Relaxed structures: Zn0.3125Cd0.6875Te/Hg0.25Zn0.25Cd0.5Te on Zn0.375Cd0.625Te(001)

Each layer is strained to the substrate's lattice, and an alloy is one quasirandom cell.

Bulk Hg0.25Zn0.25Cd0.5Te, strained in its (001) plane (8 Cd, 4 Hg, 16 Te and 4 Zn atoms), relaxed in r2SCAN+rVV10:
32
Lattice="8.9972 0 0 0 8.9972 0 0 0 12.9801" pbc="T T T"
Cd 4.567 4.532 0.847
Cd 8.914 4.535 0.846
Cd 4.575 8.965 0.838
Hg 8.914 8.969 0.837
Te 2.254 -0.001 2.404
Te 2.25 4.501 2.428
Te 6.74 8.995 2.634
Te 6.73 4.501 2.655
Cd 2.287 2.236 4.101
Zn 6.731 2.237 4.094
Hg 2.289 6.764 4.099
Zn 6.728 6.76 4.087
Te 8.896 2.248 5.604
Te 8.897 6.75 5.582
Te 4.62 2.144 5.708
Te 4.616 6.845 5.688
Cd 4.551 4.506 7.258
Hg 8.928 4.512 7.271
Zn 4.56 8.979 7.266
Hg 8.943 8.984 7.289
Te 2.362 8.993 8.765
Te 2.248 4.497 8.867
Te 6.639 8.895 8.922
Te 6.733 4.602 9.023
Cd 2.263 2.215 10.504
Cd 6.732 2.22 10.509
Cd 2.261 6.778 10.515
Zn 6.733 6.775 10.518
Te 4.61 6.749 12.093
Te 8.883 6.757 12.063
Te 4.504 2.25 12.198
Te 8.989 2.253 12.166

A superlattice of the two layers (27 Cd, 6 Hg, 48 Te and 15 Zn atoms), relaxed in r2SCAN:
96
Lattice="8.9972 0 0 0 8.9972 0 0 0 38.7499" pbc="T T T"
Zn 4.561 0.039 0.723
Zn 8.935 0.032 0.745
Cd 4.552 4.478 0.731
Zn 8.922 4.466 0.751
Te 2.255 0.006 2.084
Te 2.141 4.499 2.183
Te 6.743 0.097 2.291
Te 6.837 4.408 2.385
Cd 2.233 2.222 3.838
Cd 2.231 6.781 3.831
Zn 6.757 2.229 3.89
Cd 6.761 6.778 3.926
Te 4.579 2.249 5.416
Te 8.91 2.236 5.442
Te 4.457 6.747 5.552
Te 0.038 6.75 5.583
Cd 0.021 0.045 7.197
Cd 4.468 0.047 7.186
Cd 0.023 4.443 7.203
Cd 4.471 4.45 7.193
Te 6.748 0 8.829
Te 2.238 0.116 8.923
Te 2.249 4.386 8.949
Te 6.744 4.498 8.856
Zn 2.232 2.238 10.517
Cd 6.772 2.235 10.523
Cd 2.221 6.764 10.511
Cd 6.773 6.762 10.523
Te 4.398 2.158 12.043
Te 0.105 2.251 12.122
Te 4.502 6.856 12.169
Te 8.991 6.747 12.254
Zn 0.01 0.045 13.641
Zn 4.492 0.053 13.648
Zn 0.013 4.454 13.642
Cd 4.498 4.464 13.659
Te 2.248 0.017 15.102
Te 6.754 0.13 15.103
Te 6.862 4.385 15.194
Te 2.143 4.491 15.198
Zn 6.777 2.234 16.746
Cd 6.777 6.783 16.698
Cd 2.227 6.783 16.82
Cd 2.23 2.223 16.86
Te 4.647 2.251 18.324
Te 8.855 2.246 18.389
Te 4.546 6.745 18.413
Te 8.955 6.743 18.48
Cd 4.593 0.027 20.058
Hg 8.895 0.024 20.13
Cd 4.585 4.469 20.074
Cd 8.903 4.466 20.143
Te 2.274 0.041 21.647
Te 2.273 4.453 21.679
Te 6.718 0.008 21.916
Te 6.713 4.487 21.939
Hg 2.302 6.764 23.309
Cd 2.299 2.229 23.406
Zn 6.729 2.234 23.395
Zn 6.73 6.759 23.365
Te 8.918 6.748 24.839
Te 8.899 2.243 24.899
Te 4.625 2.14 25.015
Te 4.606 6.839 24.956
Cd 4.546 4.511 26.553
Hg 8.929 4.52 26.56
Zn 4.559 8.964 26.555
Hg 8.948 8.969 26.582
Te 2.369 8.988 28.068
Te 2.25 4.494 28.171
Te 6.638 8.887 28.219
Te 6.731 4.598 28.32
Cd 2.278 2.211 29.818
Cd 6.729 2.215 29.823
Cd 2.274 6.773 29.825
Zn 6.727 6.769 29.825
Te 4.615 6.748 31.425
Te 8.886 6.756 31.355
Te 4.509 2.247 31.542
Te 8.995 2.25 31.472
Cd 8.92 4.542 33.125
Hg 8.914 8.959 33.12
Cd 4.566 4.537 33.182
Cd 4.574 8.957 33.175
Te 2.228 4.538 34.749
Te 2.23 8.962 34.726
Te 6.773 8.984 34.95
Te 6.765 4.513 34.967
Cd 2.216 2.24 36.368
Zn 6.788 2.24 36.394
Zn 6.788 6.76 36.435
Hg 2.213 6.766 36.494
Te 4.598 2.157 37.888
Te 8.899 2.252 38.005
Te 4.63 6.853 37.97
Te 8.864 6.746 38.086
